Relaxed structures from a DFT study of Cu on Al's site at the coherent twin boundary on (111) in Al (Fm-3m)

They can include metastable forms, forms that only their symmetry keeps from distorting, and reference structures, such as a clean host or a free molecule. Many lattices were held, and may come from another functional. Learned potentials proposed many of the starting structures, and made any amorphous part.

A periodic cell with the fault and a point defect at one site (191 Al and 1 Cu atoms), relaxed in r2SCAN:
192
Lattice="8.4618 -4.8854 0 0 9.7708 0 0 0 36.9409" pbc="T T T"
Al 5.641 -3.257 2.273
Al 1.41 -0.813 2.275
Al 4.231 -0.813 2.275
Al 7.052 -0.815 2.275
Al 0.001 1.628 2.275
Al 2.821 1.628 2.277
Al 5.641 1.628 2.275
Al 1.411 4.071 2.275
Al 4.23 4.071 2.275
Al 7.051 4.071 2.275
Al 0 6.514 2.273
Al 2.821 6.515 2.275
Al 7.051 -4.071 4.582
Al 2.821 -1.624 4.586
Al 5.641 -1.629 4.582
Al 1.413 0.816 4.593
Al 4.228 0.816 4.593
Al 7.052 0.814 4.582
Al 0.004 3.255 4.586
Al 2.821 3.254 4.593
Al 5.637 3.255 4.586
Al 1.41 5.7 4.582
Al 4.231 5.7 4.582
Al 0 8.142 4.582
Al 4.23 -2.432 6.885
Al 7.062 -2.447 6.885
Al 2.821 0.026 6.913
Al 5.647 -0.003 6.877
Al 1.433 2.43 6.913
Al 4.208 2.43 6.913
Al 7.041 2.438 6.885
Al 0.009 4.879 6.885
Al 2.821 4.892 6.877
Al 5.632 4.879 6.885
Al 8.456 4.882 6.877
Al 1.411 7.339 6.885
Al 5.641 -3.257 9.192
Al 1.426 -0.778 9.192
Al 4.216 -0.778 9.192
Al 7.055 -0.816 9.192
Al 0.039 1.623 9.192
Cu 2.821 1.628 9.192
Al 5.602 1.623 9.192
Al 1.434 4.04 9.192
Al 4.207 4.04 9.192
Al 7.048 4.069 9.192
Al 0 6.514 9.192
Al 2.821 6.517 9.192
Al 4.23 -2.432 11.499
Al 7.062 -2.447 11.499
Al 2.821 0.026 11.47
Al 5.647 -0.003 11.507
Al 1.433 2.43 11.47
Al 4.208 2.43 11.47
Al 7.041 2.438 11.499
Al 0.009 4.879 11.499
Al 2.821 4.892 11.507
Al 5.632 4.879 11.499
Al 8.456 4.882 11.507
Al 1.411 7.339 11.499
Al 7.051 -4.071 13.801
Al 2.821 -1.624 13.797
Al 5.641 -1.629 13.801
Al 1.413 0.816 13.79
Al 4.228 0.816 13.79
Al 7.052 0.814 13.801
Al 0.004 3.255 13.797
Al 2.821 3.254 13.79
Al 5.637 3.255 13.797
Al 1.41 5.7 13.801
Al 4.231 5.7 13.801
Al 0 8.142 13.801
Al 5.641 -3.257 16.11
Al 1.41 -0.813 16.108
Al 4.231 -0.813 16.108
Al 7.052 -0.815 16.108
Al 0.001 1.628 16.108
Al 2.821 1.628 16.107
Al 5.641 1.628 16.108
Al 1.411 4.071 16.108
Al 4.23 4.071 16.108
Al 7.051 4.071 16.108
Al 0 6.514 16.11
Al 2.821 6.515 16.108
Al 4.231 -2.442 18.414
Al 7.052 -2.443 18.414
Al 0 0 18.414
Al 2.821 0 18.415
Al 5.641 0 18.414
Al 1.41 2.443 18.415
Al 4.231 2.443 18.415
Al 7.051 2.443 18.414
Al 0 4.885 18.414
Al 2.821 4.886 18.414
Al 5.641 4.885 18.414
Al 1.411 7.328 18.414
Al 7.052 -4.071 20.72
Al 2.821 -1.628 20.721
Al 5.641 -1.628 20.72
Al 1.41 0.814 20.72
Al 4.231 0.814 20.72
Al 7.051 0.814 20.72
Al 0 3.257 20.721
Al 2.821 3.257 20.72
Al 5.641 3.257 20.721
Al 1.41 5.699 20.72
Al 4.231 5.699 20.72
Al 0 8.143 20.72
Al 5.641 -3.257 23.03
Al 1.411 -0.813 23.031
Al 4.231 -0.813 23.031
Al 7.051 -0.814 23.031
Al 0.001 1.628 23.031
Al 2.821 1.628 23.031
Al 5.64 1.628 23.031
Al 1.411 4.07 23.031
Al 4.23 4.07 23.031
Al 7.052 4.071 23.031
Al 0 6.514 23.03
Al 2.821 6.513 23.031
Al 4.231 -2.443 25.336
Al 7.052 -2.443 25.336
Al 0.001 0 25.336
Al 2.821 0 25.337
Al 5.64 0 25.336
Al 1.411 2.443 25.337
Al 4.231 2.443 25.337
Al 7.051 2.443 25.336
Al 0 4.885 25.336
Al 2.821 4.885 25.336
Al 5.641 4.885 25.336
Al 1.41 7.328 25.336
Al 7.052 -4.071 27.662
Al 2.821 -1.629 27.662
Al 5.641 -1.628 27.662
Al 1.41 0.814 27.662
Al 4.231 0.814 27.662
Al 7.051 0.814 27.662
Al 0 3.257 27.662
Al 2.821 3.257 27.662
Al 5.641 3.257 27.662
Al 1.411 5.7 27.662
Al 4.231 5.7 27.662
Al 0 8.143 27.662
Al 4.231 -2.443 29.989
Al 7.052 -2.443 29.989
Al 0.001 0 29.988
Al 2.821 0 29.988
Al 5.64 0 29.988
Al 1.411 2.443 29.988
Al 4.231 2.443 29.988
Al 7.051 2.443 29.989
Al 0 4.885 29.989
Al 2.821 4.885 29.988
Al 5.641 4.885 29.989
Al 1.41 7.328 29.989
Al 5.641 -3.257 32.294
Al 1.411 -0.813 32.293
Al 4.231 -0.813 32.293
Al 7.051 -0.814 32.293
Al 0.001 1.628 32.293
Al 2.821 1.628 32.293
Al 5.64 1.628 32.293
Al 1.411 4.07 32.293
Al 4.23 4.07 32.293
Al 7.052 4.071 32.293
Al 0 6.514 32.294
Al 2.821 6.513 32.293
Al 7.052 -4.071 34.604
Al 2.821 -1.628 34.604
Al 5.641 -1.628 34.604
Al 1.41 0.814 34.604
Al 4.231 0.814 34.604
Al 7.051 0.814 34.604
Al 0 3.257 34.604
Al 2.821 3.257 34.604
Al 5.641 3.257 34.604
Al 1.41 5.699 34.604
Al 4.231 5.699 34.604
Al 0 8.143 34.604
Al 4.231 -2.442 36.91
Al 7.052 -2.443 36.91
Al 0 0 36.911
Al 2.821 0 36.909
Al 5.641 0 36.911
Al 1.41 2.443 36.909
Al 4.231 2.443 36.909
Al 7.051 2.443 36.91
Al 0 4.885 36.91
Al 2.821 4.886 36.911
Al 5.641 4.885 36.91
Al 1.411 7.328 36.91

A periodic cell with the fault and a point defect at one site (191 Al and 1 Cu atoms), relaxed in r2SCAN:
192
Lattice="8.4618 -4.8854 0 0 9.7708 0 0 0 36.9409" pbc="T T T"
Al 5.645 -3.259 2.277
Al 1.408 -0.813 2.282
Al 4.232 -0.814 2.272
Al 7.051 -0.814 2.272
Al 0 1.626 2.282
Al 2.817 1.626 2.277
Al 5.641 1.628 2.272
Al 1.411 4.072 2.272
Al 4.23 4.071 2.272
Al 7.054 4.072 2.282
Al 0 6.518 2.277
Al 2.821 6.513 2.272
Al 7.072 -4.083 4.602
Al 2.827 -1.632 4.574
Al 5.65 -1.634 4.582
Al 1.39 0.802 4.602
Al 4.221 0.81 4.582
Al 7.052 0.825 4.582
Al 0 3.264 4.574
Al 2.812 3.251 4.582
Al 5.635 3.253 4.574
Al 1.41 5.71 4.582
Al 4.24 5.695 4.582
Al 0 8.166 4.602
Cu 0 0 6.825
Al 7.074 -2.48 6.87
Al 4.232 -2.443 6.872
Al 2.777 -0.001 6.87
Al 5.641 0 6.872
Al 1.388 2.405 6.87
Al 4.23 2.442 6.872
Al 7.073 2.481 6.87
Al 0 4.886 6.872
Al 2.821 4.885 6.872
Al 5.685 4.885 6.87
Al 1.389 7.366 6.87
Al 5.638 -3.255 9.188
Al 1.388 -0.802 9.154
Al 4.223 -0.81 9.18
Al 7.051 -0.823 9.18
Al 0 1.603 9.154
Al 2.824 1.63 9.188
Al 5.649 1.633 9.18
Al 1.41 4.062 9.18
Al 4.238 4.076 9.18
Al 7.073 4.084 9.154
Al 0 6.51 9.188
Al 2.813 6.518 9.18
Al 4.229 -2.442 11.501
Al 7.055 -2.445 11.501
Al 0 0 11.489
Al 2.816 -0.002 11.501
Al 5.641 0 11.501
Al 1.407 2.44 11.501
Al 4.232 2.444 11.501
Al 7.052 2.447 11.501
Al 0 4.884 11.501
Al 2.821 4.885 11.501
Al 5.645 4.883 11.501
Al 1.41 7.333 11.501
Al 7.052 -4.072 13.806
Al 2.821 -1.628 13.805
Al 5.642 -1.629 13.802
Al 1.41 0.814 13.806
Al 4.23 0.814 13.802
Al 7.052 0.816 13.802
Al 0 3.257 13.805
Al 2.819 3.256 13.802
Al 5.641 3.257 13.805
Al 1.41 5.701 13.802
Al 4.232 5.699 13.802
Al 0 8.143 13.806
Al 5.642 -3.257 16.111
Al 1.41 -0.814 16.113
Al 4.231 -0.814 16.112
Al 7.052 -0.814 16.112
Al 0 1.628 16.113
Al 2.82 1.628 16.111
Al 5.641 1.629 16.112
Al 1.41 4.071 16.112
Al 4.231 4.071 16.112
Al 7.052 4.071 16.113
Al 0 6.515 16.111
Al 2.821 6.514 16.112
Al 4.23 -2.442 18.418
Al 7.052 -2.443 18.417
Al 0 0 18.417
Al 2.82 0 18.417
Al 5.641 0 18.418
Al 1.41 2.443 18.417
Al 4.231 2.443 18.418
Al 7.052 2.443 18.417
Al 0 4.885 18.418
Al 2.821 4.885 18.418
Al 5.641 4.885 18.417
Al 1.41 7.328 18.417
Al 7.052 -4.071 20.723
Al 2.819 -1.628 20.724
Al 5.641 -1.629 20.724
Al 1.41 0.814 20.723
Al 4.23 0.814 20.724
Al 7.052 0.815 20.724
Al 0 3.256 20.724
Al 2.82 3.256 20.724
Al 5.642 3.258 20.724
Al 1.41 5.7 20.724
Al 4.231 5.7 20.724
Al 0 8.143 20.723
Al 5.642 -3.257 23.035
Al 1.41 -0.814 23.035
Al 4.23 -0.814 23.034
Al 7.052 -0.815 23.034
Al 0 1.628 23.035
Al 2.82 1.628 23.035
Al 5.641 1.629 23.034
Al 1.41 4.071 23.034
Al 4.231 4.071 23.034
Al 7.052 4.071 23.035
Al 0 6.515 23.035
Al 2.821 6.514 23.034
Al 4.231 -2.443 25.339
Al 7.052 -2.443 25.34
Al 0 0 25.339
Al 2.82 0 25.34
Al 5.641 0 25.339
Al 1.41 2.442 25.34
Al 4.231 2.443 25.339
Al 7.052 2.443 25.34
Al 0 4.885 25.339
Al 2.821 4.885 25.339
Al 5.642 4.885 25.34
Al 1.41 7.328 25.34
Al 7.051 -4.071 27.665
Al 2.82 -1.628 27.665
Al 5.641 -1.629 27.666
Al 1.41 0.814 27.665
Al 4.231 0.814 27.666
Al 7.052 0.814 27.666
Al 0 3.256 27.665
Al 2.821 3.257 27.666
Al 5.642 3.257 27.665
Al 1.41 5.7 27.666
Al 4.231 5.7 27.666
Al 0 8.142 27.665
Al 4.23 -2.442 29.991
Al 7.052 -2.443 29.991
Al 0 0 29.991
Al 2.82 0 29.991
Al 5.641 0 29.992
Al 1.41 2.442 29.991
Al 4.231 2.443 29.991
Al 7.052 2.443 29.991
Al 0 4.885 29.991
Al 2.821 4.885 29.992
Al 5.642 4.885 29.991
Al 1.41 7.329 29.991
Al 5.641 -3.257 32.295
Al 1.41 -0.814 32.296
Al 4.23 -0.814 32.296
Al 7.052 -0.815 32.296
Al 0 1.628 32.296
Al 2.821 1.629 32.295
Al 5.642 1.629 32.296
Al 1.41 4.07 32.296
Al 4.232 4.071 32.296
Al 7.052 4.071 32.296
Al 0 6.514 32.295
Al 2.82 6.514 32.296
Al 7.051 -4.071 34.604
Al 2.821 -1.629 34.606
Al 5.641 -1.629 34.605
Al 1.411 0.814 34.604
Al 4.23 0.814 34.605
Al 7.052 0.815 34.605
Al 0 3.257 34.606
Al 2.821 3.256 34.605
Al 5.641 3.257 34.606
Al 1.41 5.7 34.605
Al 4.231 5.7 34.605
Al 0 8.142 34.604
Al 4.232 -2.443 36.91
Al 7.052 -2.443 36.91
Al 0 0 36.911
Al 2.821 0 36.91
Al 5.641 0 36.907
Al 1.41 2.443 36.91
Al 4.23 2.442 36.91
Al 7.051 2.443 36.91
Al 0 4.886 36.91
Al 2.821 4.885 36.907
Al 5.641 4.885 36.91
Al 1.411 7.328 36.91

A periodic cell with the fault and a point defect at one site (191 Al and 1 Cu atoms), relaxed in r2SCAN:
192
Lattice="8.4618 -4.8854 0 0 9.7708 0 0 0 36.9409" pbc="T T T"
Al 5.65 -3.261 2.271
Al 1.41 -0.789 2.3
Al 4.237 -0.818 2.265
Al 7.059 -0.82 2.271
Al 0.022 1.616 2.3
Al 2.798 1.616 2.3
Al 5.632 1.625 2.271
Al 1.41 4.078 2.265
Al 4.223 4.065 2.271
Al 7.046 4.068 2.265
Al 0.001 6.524 2.271
Al 2.819 6.524 2.271
Al 7.093 -4.071 4.568
Al 2.799 -1.593 4.568
Al 5.641 -1.628 4.568
Cu 1.41 0.814 4.569
Al 4.189 0.815 4.568
Al 7.051 0.814 4.568
Al 0.02 3.221 4.568
Al 2.8 3.221 4.568
Al 5.642 3.257 4.568
Al 1.41 5.699 4.568
Al 4.231 5.7 4.568
Al 0.021 8.178 4.568
Al 0.022 0.013 6.83
Al 2.798 0.013 6.83
Al 1.41 2.417 6.83
Al 4.223 -2.436 6.86
Al 7.047 -2.44 6.865
Al 5.631 0.004 6.86
Al 4.235 2.445 6.865
Al 7.06 2.449 6.86
Al 0.002 4.875 6.86
Al 2.819 4.875 6.86
Al 5.651 4.889 6.86
Al 1.41 7.323 6.865
Al 5.641 -3.258 9.184
Al 1.41 -0.81 9.174
Al 4.226 -0.811 9.179
Al 7.052 -0.814 9.184
Al 0.003 1.627 9.174
Al 2.817 1.627 9.174
Al 5.641 1.628 9.184
Al 1.41 4.066 9.179
Al 4.23 4.071 9.184
Al 7.056 4.074 9.179
Al 0 6.514 9.184
Al 2.821 6.514 9.184
Al 4.23 -2.442 11.505
Al 7.052 -2.443 11.507
Al 0 0 11.506
Al 2.821 0 11.506
Al 5.64 0 11.505
Al 1.41 2.443 11.506
Al 4.23 2.442 11.507
Al 7.052 2.444 11.505
Al 0.001 4.885 11.505
Al 2.82 4.885 11.505
Al 5.642 4.885 11.505
Al 1.41 7.329 11.507
Al 7.052 -4.072 13.807
Al 2.821 -1.628 13.807
Al 5.642 -1.629 13.808
Al 1.41 0.814 13.809
Al 4.23 0.814 13.807
Al 7.051 0.814 13.808
Al 0.001 3.257 13.807
Al 2.82 3.257 13.807
Al 5.641 3.257 13.808
Al 1.41 5.7 13.808
Al 4.231 5.7 13.808
Al 0 8.143 13.807
Al 5.642 -3.257 16.117
Al 1.41 -0.813 16.117
Al 4.23 -0.814 16.117
Al 7.052 -0.815 16.117
Al 0.001 1.628 16.117
Al 2.82 1.628 16.117
Al 5.641 1.628 16.117
Al 1.41 4.07 16.117
Al 4.231 4.071 16.117
Al 7.052 4.072 16.117
Al 0 6.514 16.117
Al 2.82 6.514 16.117
Al 4.231 -2.442 18.423
Al 7.052 -2.443 18.423
Al 0 0 18.423
Al 2.82 0 18.423
Al 5.64 0 18.423
Al 1.41 2.442 18.423
Al 4.23 2.442 18.423
Al 7.052 2.443 18.423
Al 0 4.885 18.423
Al 2.82 4.885 18.423
Al 5.642 4.885 18.423
Al 1.41 7.329 18.423
Al 7.053 -4.071 20.729
Al 2.82 -1.627 20.729
Al 5.641 -1.628 20.728
Al 1.41 0.814 20.729
Al 4.23 0.814 20.729
Al 7.051 0.814 20.728
Al 0.001 3.256 20.729
Al 2.82 3.256 20.729
Al 5.641 3.257 20.728
Al 1.41 5.7 20.728
Al 4.231 5.7 20.728
Al 0.001 8.143 20.729
Al 5.641 -3.257 23.038
Al 1.41 -0.813 23.038
Al 4.23 -0.814 23.037
Al 7.051 -0.815 23.038
Al 0.001 1.628 23.038
Al 2.82 1.628 23.038
Al 5.641 1.629 23.038
Al 1.41 4.07 23.037
Al 4.231 4.071 23.038
Al 7.052 4.072 23.037
Al 0 6.514 23.038
Al 2.82 6.514 23.038
Al 4.231 -2.442 25.342
Al 7.052 -2.443 25.342
Al 0 0 25.341
Al 2.82 0 25.341
Al 5.641 0 25.342
Al 1.41 2.443 25.341
Al 4.23 2.442 25.342
Al 7.052 2.443 25.342
Al 0 4.885 25.342
Al 2.82 4.885 25.342
Al 5.642 4.885 25.342
Al 1.41 7.329 25.342
Al 7.052 -4.071 27.665
Al 2.82 -1.628 27.665
Al 5.641 -1.628 27.665
Al 1.41 0.814 27.665
Al 4.23 0.814 27.665
Al 7.051 0.814 27.666
Al 0.001 3.256 27.665
Al 2.82 3.256 27.665
Al 5.641 3.257 27.665
Al 1.41 5.7 27.665
Al 4.231 5.7 27.666
Al 0 8.143 27.665
Al 4.23 -2.442 29.991
Al 7.052 -2.443 29.99
Al 0 0 29.989
Al 2.82 0 29.989
Al 5.64 0 29.991
Al 1.41 2.442 29.989
Al 4.231 2.443 29.99
Al 7.052 2.443 29.991
Al 0 4.885 29.991
Al 2.821 4.885 29.991
Al 5.642 4.886 29.991
Al 1.41 7.328 29.99
Al 5.641 -3.257 32.294
Al 1.41 -0.815 32.295
Al 4.231 -0.814 32.295
Al 7.051 -0.815 32.294
Al -0.001 1.629 32.295
Al 2.821 1.629 32.295
Al 5.641 1.629 32.294
Al 1.41 4.071 32.295
Al 4.231 4.071 32.294
Al 7.051 4.071 32.295
Al 0 6.514 32.294
Al 2.82 6.514 32.294
Al 7.051 -4.072 34.603
Al 2.821 -1.628 34.603
Al 5.641 -1.628 34.602
Al 1.41 0.814 34.606
Al 4.231 0.814 34.603
Al 7.051 0.814 34.6
Al 0 3.257 34.603
Al 2.82 3.257 34.603
Al 5.641 3.257 34.602
Al 1.41 5.7 34.602
Al 4.231 5.7 34.6
Al 0 8.142 34.603
Al 4.232 -2.443 36.906
Al 7.056 -2.445 36.91
Al 0.002 0.001 36.917
Al 2.819 0.001 36.917
Al 5.642 -0.001 36.906
Al 1.41 2.44 36.917
Al 4.226 2.44 36.91
Al 7.051 2.443 36.906
Al 0 4.886 36.906
Al 2.82 4.886 36.906
Al 5.641 4.885 36.906
Al 1.41 7.333 36.91

A periodic cell with the fault and a point defect at one site (191 Al and 1 Cu atoms), relaxed in r2SCAN:
192
Lattice="8.4618 -4.8854 0 0 9.7708 0 0 0 36.9409" pbc="T T T"
Al 5.641 -3.257 2.26
Al 1.43 -0.779 2.26
Al 4.211 -0.779 2.26
Al 7.052 -0.814 2.26
Al 0.041 1.628 2.26
Cu 2.821 1.628 2.263
Al 5.601 1.628 2.26
Al 1.431 4.036 2.26
Al 4.21 4.036 2.26
Al 7.051 4.071 2.26
Al 0 6.514 2.26
Al 2.821 6.514 2.26
Al 1.431 0.826 4.529
Al 4.21 0.826 4.529
Al 2.821 3.233 4.529
Al 7.06 -4.067 4.557
Al 5.633 -1.623 4.557
Al 8.456 -1.625 4.562
Al 7.043 0.818 4.557
Al 5.647 3.26 4.562
Al 1.411 5.69 4.557
Al 4.23 5.69 4.557
Al 0.008 8.148 4.557
Al 2.821 8.136 4.562
Al 2.821 0.002 6.849
Al 1.412 2.442 6.849
Al 4.229 2.442 6.849
Al 4.23 -2.443 6.861
Al 7.051 -2.442 6.861
Al 0.005 0.003 6.856
Al 5.636 0.003 6.856
Al 7.052 2.443 6.861
Al -0.001 4.885 6.861
Al 2.821 4.879 6.856
Al 5.642 4.885 6.861
Al 1.411 7.328 6.861
Al 5.641 -3.257 9.185
Al 1.41 -0.814 9.183
Al 4.231 -0.814 9.183
Al 7.052 -0.814 9.184
Al 0 1.628 9.183
Al 2.821 1.628 9.182
Al 5.641 1.628 9.183
Al 1.411 4.071 9.183
Al 4.231 4.071 9.183
Al 7.051 4.071 9.184
Al 0 6.514 9.185
Al 2.821 6.514 9.184
Al 4.23 -2.442 11.506
Al 7.052 -2.443 11.506
Al 0 0 11.506
Al 2.821 0 11.507
Al 5.641 0 11.506
Al 1.41 2.443 11.507
Al 4.231 2.443 11.507
Al 7.051 2.443 11.506
Al 0 4.885 11.506
Al 2.821 4.885 11.506
Al 5.641 4.885 11.506
Al 1.411 7.329 11.506
Al 7.052 -4.071 13.81
Al 2.821 -1.628 13.81
Al 5.641 -1.628 13.81
Al 1.411 0.814 13.809
Al 4.231 0.814 13.809
Al 7.051 0.814 13.81
Al 0.001 3.257 13.81
Al 2.821 3.257 13.809
Al 5.641 3.257 13.81
Al 1.411 5.699 13.81
Al 4.23 5.699 13.81
Al 0 8.143 13.81
Al 5.641 -3.257 16.119
Al 1.411 -0.813 16.119
Al 4.23 -0.813 16.119
Al 7.052 -0.814 16.119
Al 0.001 1.629 16.119
Al 2.821 1.628 16.119
Al 5.64 1.629 16.119
Al 1.411 4.07 16.119
Al 4.23 4.07 16.119
Al 7.051 4.071 16.119
Al 0 6.514 16.119
Al 2.821 6.514 16.119
Al 4.231 -2.442 18.424
Al 7.052 -2.443 18.424
Al 0.001 0.001 18.424
Al 2.821 0.001 18.425
Al 5.64 0.001 18.424
Al 1.411 2.442 18.425
Al 4.23 2.442 18.425
Al 7.051 2.443 18.424
Al 0 4.885 18.424
Al 2.821 4.884 18.424
Al 5.641 4.885 18.424
Al 1.411 7.329 18.424
Al 7.052 -4.071 20.73
Al 2.821 -1.628 20.731
Al 5.641 -1.628 20.73
Al 1.411 0.815 20.731
Al 4.23 0.815 20.731
Al 7.051 0.814 20.73
Al 0.001 3.257 20.731
Al 2.821 3.256 20.731
Al 5.641 3.257 20.731
Al 1.411 5.699 20.73
Al 4.231 5.699 20.73
Al 0 8.143 20.73
Al 5.641 -3.257 23.04
Al 1.411 -0.813 23.04
Al 4.23 -0.813 23.04
Al 7.051 -0.814 23.04
Al 0.001 1.629 23.04
Al 2.821 1.628 23.039
Al 5.64 1.629 23.04
Al 1.411 4.07 23.04
Al 4.23 4.07 23.04
Al 7.052 4.071 23.04
Al 0 6.514 23.04
Al 2.821 6.514 23.04
Al 4.231 -2.442 25.344
Al 7.052 -2.443 25.344
Al 0.001 0.001 25.344
Al 2.821 0.001 25.344
Al 5.64 0.001 25.344
Al 1.411 2.442 25.344
Al 4.23 2.442 25.344
Al 7.051 2.443 25.344
Al 0 4.885 25.344
Al 2.821 4.884 25.344
Al 5.641 4.885 25.344
Al 1.411 7.329 25.344
Al 7.052 -4.071 27.669
Al 2.821 -1.628 27.668
Al 5.641 -1.628 27.669
Al 1.411 0.815 27.668
Al 4.23 0.815 27.668
Al 7.051 0.814 27.669
Al 0.001 3.257 27.668
Al 2.821 3.256 27.668
Al 5.64 3.257 27.668
Al 1.411 5.699 27.669
Al 4.231 5.699 27.669
Al 0 8.143 27.669
Al 4.231 -2.442 29.992
Al 7.052 -2.443 29.992
Al 0 0 29.994
Al 2.821 0 29.992
Al 5.641 0 29.994
Al 1.41 2.443 29.992
Al 4.231 2.443 29.992
Al 7.051 2.442 29.992
Al 0.001 4.885 29.992
Al 2.821 4.886 29.994
Al 5.641 4.885 29.992
Al 1.41 7.329 29.992
Al 5.641 -3.257 32.293
Al 1.41 -0.814 32.296
Al 4.231 -0.814 32.296
Al 7.052 -0.814 32.295
Al 0 1.628 32.296
Al 2.821 1.628 32.298
Al 5.641 1.628 32.296
Al 1.411 4.072 32.296
Al 4.231 4.072 32.296
Al 7.051 4.071 32.295
Al 0 6.514 32.293
Al 2.821 6.514 32.295
Al 7.051 -4.072 34.602
Al 2.821 -1.623 34.607
Al 5.642 -1.628 34.602
Al 1.412 0.815 34.614
Al 4.229 0.815 34.614
Al 7.052 0.814 34.602
Al 0.005 3.254 34.607
Al 2.821 3.255 34.614
Al 5.636 3.254 34.607
Al 1.411 5.7 34.602
Al 4.231 5.7 34.602
Al -0.001 8.142 34.602
Al 4.23 -2.433 36.907
Al 7.06 -2.447 36.907
Al 2.821 0.025 36.937
Al 5.647 -0.003 36.901
Al 1.432 2.43 36.937
Al 4.209 2.43 36.937
Al 7.043 2.439 36.907
Al 0.008 4.88 36.907
Al 2.821 4.892 36.901
Al 5.633 4.88 36.907
Al 8.456 4.882 36.901
Al 1.411 7.338 36.907

A periodic cell with the fault and a point defect at one site (191 Al and 1 Cu atoms), relaxed in r2SCAN:
192
Lattice="8.4618 -4.8854 0 0 9.7708 0 0 0 36.9409" pbc="T T T"
Al 1.388 -0.802 2.221
Al 4.222 -0.811 2.25
Al 7.053 -0.824 2.25
Al 0 1.603 2.221
Al 5.649 1.634 2.25
Al 1.409 4.062 2.25
Al 4.24 4.075 2.25
Al 7.073 4.084 2.221
Al 2.813 6.52 2.25
Al 5.635 -3.254 2.256
Al 2.827 1.632 2.256
Al 0 6.507 2.256
Al 7.054 -4.072 4.547
Al 1.408 0.813 4.547
Al 0 8.145 4.547
Al 2.816 -1.626 4.554
Al 5.641 -1.629 4.559
Al 4.231 0.815 4.559
Al 7.052 0.814 4.559
Al 0 3.252 4.554
Al 2.821 3.257 4.559
Al 5.646 3.259 4.554
Al 1.41 5.699 4.559
Al 4.231 5.7 4.559
Al 4.23 -2.442 6.861
Al 7.051 -2.443 6.86
Al 0 0 6.857
Al 2.82 0.001 6.86
Al 5.641 0 6.862
Al 1.411 2.442 6.86
Al 4.231 2.443 6.861
Al 7.052 2.443 6.86
Al 0 4.885 6.861
Al 2.821 4.885 6.862
Al 5.641 4.886 6.86
Al 1.41 7.328 6.86
Al 5.641 -3.257 9.183
Al 1.41 -0.814 9.184
Al 4.23 -0.814 9.184
Al 7.052 -0.815 9.184
Al 0 1.629 9.184
Al 2.82 1.628 9.183
Al 5.642 1.629 9.184
Al 1.41 4.071 9.184
Al 4.232 4.071 9.184
Al 7.051 4.071 9.184
Al 0 6.514 9.183
Al 2.82 6.514 9.184
Al 4.231 -2.443 11.508
Al 7.052 -2.443 11.507
Al 0 0 11.507
Al 2.82 0 11.507
Al 5.641 0 11.508
Al 1.41 2.442 11.507
Al 4.231 2.443 11.508
Al 7.052 2.443 11.507
Al 0 4.885 11.508
Al 2.821 4.885 11.508
Al 5.642 4.885 11.507
Al 1.41 7.329 11.507
Al 7.052 -4.071 13.812
Al 2.819 -1.628 13.812
Al 5.641 -1.629 13.812
Al 1.41 0.814 13.812
Al 4.23 0.814 13.812
Al 7.052 0.815 13.812
Al 0 3.255 13.812
Al 2.82 3.256 13.812
Al 5.643 3.258 13.812
Al 1.41 5.7 13.812
Al 4.232 5.7 13.812
Al 0 8.143 13.812
Al 5.642 -3.257 16.121
Al 1.41 -0.814 16.121
Al 4.23 -0.815 16.121
Al 7.052 -0.815 16.121
Al 0 1.628 16.121
Al 2.82 1.628 16.121
Al 5.641 1.629 16.121
Al 1.41 4.071 16.121
Al 4.231 4.071 16.121
Al 7.052 4.072 16.121
Al 0 6.515 16.121
Al 2.821 6.514 16.121
Al 4.231 -2.443 18.427
Al 7.052 -2.444 18.427
Al 0 0 18.427
Al 2.819 0 18.427
Al 5.641 0 18.427
Al 1.41 2.442 18.427
Al 4.231 2.443 18.427
Al 7.052 2.444 18.427
Al 0 4.885 18.427
Al 2.821 4.885 18.427
Al 5.642 4.885 18.427
Al 1.41 7.329 18.427
Al 7.052 -4.072 20.733
Al 2.82 -1.628 20.733
Al 5.641 -1.629 20.733
Al 1.41 0.814 20.733
Al 4.23 0.815 20.733
Al 7.052 0.815 20.733
Al 0 3.256 20.733
Al 2.821 3.256 20.733
Al 5.642 3.257 20.733
Al 1.41 5.7 20.733
Al 4.231 5.7 20.733
Al 0 8.143 20.733
Al 5.643 -3.258 23.042
Al 1.41 -0.814 23.042
Al 4.23 -0.814 23.042
Al 7.052 -0.815 23.042
Al 0 1.628 23.042
Al 2.819 1.628 23.042
Al 5.641 1.629 23.042
Al 1.41 4.071 23.042
Al 4.232 4.071 23.042
Al 7.052 4.071 23.042
Al 0 6.516 23.042
Al 2.82 6.515 23.042
Al 4.231 -2.443 25.346
Al 7.052 -2.443 25.346
Al 0 0 25.346
Al 2.82 0 25.346
Al 5.641 0 25.345
Al 1.41 2.442 25.346
Al 4.231 2.443 25.346
Al 7.052 2.443 25.346
Al 0 4.886 25.346
Al 2.821 4.885 25.345
Al 5.642 4.885 25.346
Al 1.41 7.329 25.346
Al 7.051 -4.071 27.67
Al 2.82 -1.628 27.671
Al 5.642 -1.629 27.67
Al 1.41 0.814 27.67
Al 4.23 0.814 27.67
Al 7.052 0.815 27.67
Al 0 3.257 27.671
Al 2.82 3.256 27.67
Al 5.641 3.257 27.671
Al 1.41 5.7 27.67
Al 4.232 5.699 27.67
Al 0 8.142 27.67
Al 4.231 -2.443 29.993
Al 7.052 -2.443 29.994
Al 0 0 29.997
Al 2.82 -0.001 29.994
Al 5.641 0 29.991
Al 1.41 2.443 29.994
Al 4.23 2.442 29.993
Al 7.051 2.443 29.994
Al 0 4.886 29.993
Al 2.821 4.885 29.991
Al 5.641 4.885 29.994
Al 1.411 7.329 29.994
Al 5.646 -3.259 32.3
Al 1.408 -0.813 32.307
Al 4.231 -0.815 32.295
Al 7.052 -0.814 32.295
Al 0 1.626 32.307
Al 2.816 1.626 32.3
Al 5.641 1.629 32.295
Al 1.41 4.072 32.295
Al 4.231 4.071 32.295
Al 7.054 4.072 32.307
Al 0 6.519 32.3
Al 2.821 6.514 32.295
Al 7.073 -4.084 34.633
Al 2.827 -1.632 34.598
Al 5.649 -1.634 34.604
Al 1.388 0.802 34.633
Al 4.222 0.811 34.604
Al 7.053 0.824 34.604
Al 0 3.264 34.598
Al 2.813 3.251 34.604
Al 5.635 3.254 34.598
Al 1.409 5.709 34.604
Al 4.24 5.696 34.604
Al 0 8.168 34.633
Al 7.072 -2.478 36.897
Al 4.231 -2.443 36.897
Cu 0 0 36.897
Al 2.78 0 36.897
Al 5.641 0 36.897
Al 1.39 2.407 36.897
Al 4.231 2.443 36.897
Al 7.072 2.478 36.897
Al 0 4.885 36.897
Al 2.821 4.885 36.897
Al 5.682 4.885 36.897
Al 1.39 7.363 36.897
